Relaxed surfaces of ZnHg2Cd2Te5 (C2)

Miller indices refer to the conventional cell with roughly a = 14.5 Å, b = 6.5 Å, c = 10.2 Å, beta = 135.0°. A slab's termination, or an adsorbate's site, needn't be the most stable one. Unless it was free, the lattice is the bulk crystal's, which may come from another functional.

A (100) slab (6 Cd, 6 Hg, 15 Te and 3 Zn atoms), relaxed in r2SCAN:
30
Lattice="6.4793 0 0 0 10.2276 0 0 0 30.6282" pbc="T T F"
Te 4.516 6.255 8.203
Hg 0.004 4.53 8.543
Te 1.972 2.925 9.231
Cd 6.027 8.003 9.826
Te 4.754 0.207 9.958
Zn 3.205 5.06 10.254
Cd 0.068 2 11.199
Te 1.788 7.128 11.217
Te 4.838 4.137 12.163
Hg 3.446 9.423 12.205
Hg 0.047 6.159 13.254
Te 1.552 0.97 13.373
Cd 3.282 3.026 14.273
Te 4.971 8.29 14.338
Zn 0.029 0 15.314
Te 1.681 5.114 15.314
Te 4.971 1.938 16.291
Cd 3.282 7.202 16.355
Te 1.552 9.257 17.256
Hg 0.047 4.068 17.374
Hg 3.446 0.805 18.423
Te 4.838 6.091 18.465
Te 1.788 3.1 19.412
Cd 0.068 8.228 19.429
Zn 3.205 5.168 20.374
Te 4.754 10.021 20.67
Cd 6.027 2.224 20.802
Te 1.972 7.302 21.397
Hg 0.004 5.697 22.085
Te 4.516 3.973 22.425

A (30-2) slab (10 Cd, 10 Hg, 25 Te and 5 Zn atoms), relaxed in r2SCAN:
50
Lattice="6.4793 0 0 0 22.8724 0 0 0 23.734" pbc="T T F"
Te 4.893 13.714 7.03
Te 4.928 18.331 7.04
Te 4.808 0.147 7.107
Te 4.784 4.424 7.104
Te 5.031 9.087 7.22
Zn 3.589 2.283 7.921
Cd 3.603 6.806 7.905
Hg 3.624 11.397 7.872
Hg 3.606 16.027 7.859
Cd 3.595 20.632 7.856
Cd 6.347 4.535 9.448
Hg 6.303 0.03 9.476
Zn 6.352 9.136 9.487
Cd 6.322 13.717 9.466
Hg 6.235 18.244 9.525
Te 1.6 2.281 9.566
Te 1.392 6.941 9.581
Te 1.401 11.327 9.562
Te 1.467 20.567 9.626
Te 1.544 15.996 9.72
Te 4.886 9.182 11.743
Hg 3.181 6.901 11.798
Cd 3.117 11.422 11.815
Te 4.658 13.829 11.815
Hg 3.181 2.239 11.936
Te 4.816 4.57 11.867
Zn 3.107 16.006 11.867
Te 4.658 18.183 11.918
Cd 3.117 20.59 11.919
Te 4.886 22.83 11.991
Te 1.544 16.016 14.014
Te 1.467 11.445 14.108
Zn 6.352 0.004 14.247
Te 1.392 2.199 14.153
Te 1.6 6.858 14.168
Hg 6.235 13.768 14.209
Te 1.401 20.685 14.172
Cd 6.347 4.605 14.286
Hg 6.303 9.11 14.258
Cd 6.322 18.295 14.268
Cd 3.603 2.334 15.829
Zn 3.589 6.857 15.813
Cd 3.595 11.38 15.878
Hg 3.606 15.985 15.875
Hg 3.624 20.616 15.862
Te 5.031 0.052 16.514
Te 4.784 4.716 16.63
Te 4.808 8.993 16.627
Te 4.928 13.681 16.694
Te 4.893 18.298 16.704

A (101) slab (10 Cd, 10 Hg, 25 Te and 5 Zn atoms), relaxed in r2SCAN:
50
Lattice="6.4793 0 0 0 22.846 0 0 0 23.739" pbc="T T F"
Te 1.602 13.706 7.013
Te 1.529 18.311 7.045
Te 1.644 0.189 7.123
Te 1.715 4.451 7.06
Te 1.444 9.124 7.235
Hg 2.827 20.628 7.839
Zn 2.898 2.306 7.913
Hg 2.881 6.838 7.887
Cd 2.889 11.403 7.897
Cd 2.873 16.027 7.856
Hg 0.183 4.594 9.405
Cd 0.134 0.074 9.502
Zn 0.135 9.151 9.512
Hg 0.239 13.716 9.468
Cd 0.152 18.247 9.509
Te 4.884 2.333 9.55
Te 5.076 6.964 9.603
Te 5.088 11.344 9.591
Te 5.004 20.582 9.587
Te 4.928 15.969 9.716
Cd 3.322 6.878 11.827
Te 1.6 9.15 11.765
Hg 3.347 11.416 11.845
Cd 3.322 2.27 11.912
Te 1.671 4.574 11.87
Te 1.807 13.828 11.88
Zn 3.376 15.997 11.87
Te 1.807 18.166 11.859
Hg 3.347 20.578 11.894
Te 1.6 22.843 11.974
Te 4.928 16.025 14.023
Te 5.076 2.184 14.136
Te 5.088 20.649 14.148
Te 4.884 6.815 14.189
Cd 0.134 9.074 14.237
Te 5.004 11.412 14.152
Cd 0.152 13.747 14.23
Zn 0.135 22.842 14.227
Hg 0.183 4.553 14.334
Hg 0.239 18.278 14.271
Zn 2.898 6.842 15.826
Cd 2.889 20.59 15.842
Hg 2.881 2.309 15.852
Hg 2.827 11.365 15.9
Cd 2.873 15.967 15.883
Te 1.444 0.023 16.504
Te 1.644 8.959 16.616
Te 1.715 4.697 16.679
Te 1.529 13.683 16.694
Te 1.602 18.288 16.726

A (42-1) slab (10 Cd, 10 Hg, 25 Te and 5 Zn atoms), relaxed in r2SCAN with the first 10 atoms held:
50
Lattice="7.9285 0 0 2.6454 18.6705 0 0 0 23.7855" pbc="T T F"
Te 2.597 4.587 11.764
Te 5.289 0.922 11.887
Cd 5.312 3.75 11.866
Cd 2.632 7.42 11.897
Hg 7.895 11.202 11.856
Te 5.261 12.267 11.887
Zn 5.291 14.925 11.887
Te 2.786 15.805 11.86
Hg 2.688 18.648 11.919
Te 7.886 8.357 12.021
Te 5.184 0.813 7.004
Te 7.806 8.495 7.117
Te 5.372 11.976 7.111
Te 2.563 15.77 7.078
Te 2.439 4.498 7.261
Cd 4.928 3.432 7.896
Hg 2.204 7.19 7.881
Zn 7.598 10.95 7.927
Hg 4.945 14.606 7.899
Cd 10.245 18.416 7.874
Hg 4.038 0.044 9.443
Zn 1.349 3.731 9.529
Hg 6.741 7.516 9.528
Cd 4.056 11.215 9.488
Te 9.266 12.097 9.525
Cd 9.295 14.957 9.499
Te 1.36 1.064 9.635
Te 6.767 4.641 9.589
Te 4.009 8.391 9.635
Te 6.603 15.858 9.763
Te 6.584 15.817 14.026
Te 6.635 4.82 14.126
Te 4.122 8.378 14.134
Te 9.313 12.16 14.149
Cd 9.31 15.001 14.233
Te 1.332 0.949 14.257
Hg 1.399 3.839 14.273
Zn 6.637 7.487 14.257
Hg 4.098 11.25 14.327
Cd 6.655 18.645 14.275
Zn 10.237 18.431 15.82
Hg 4.982 3.428 15.894
Cd 2.302 7.192 15.862
Cd 7.539 10.931 15.879
Hg 4.844 14.709 15.916
Te 7.742 8.237 16.518
Te 5.356 0.779 16.624
Te 2.489 15.983 16.636
Te 2.577 4.563 16.716
Te 5.177 12.088 16.78
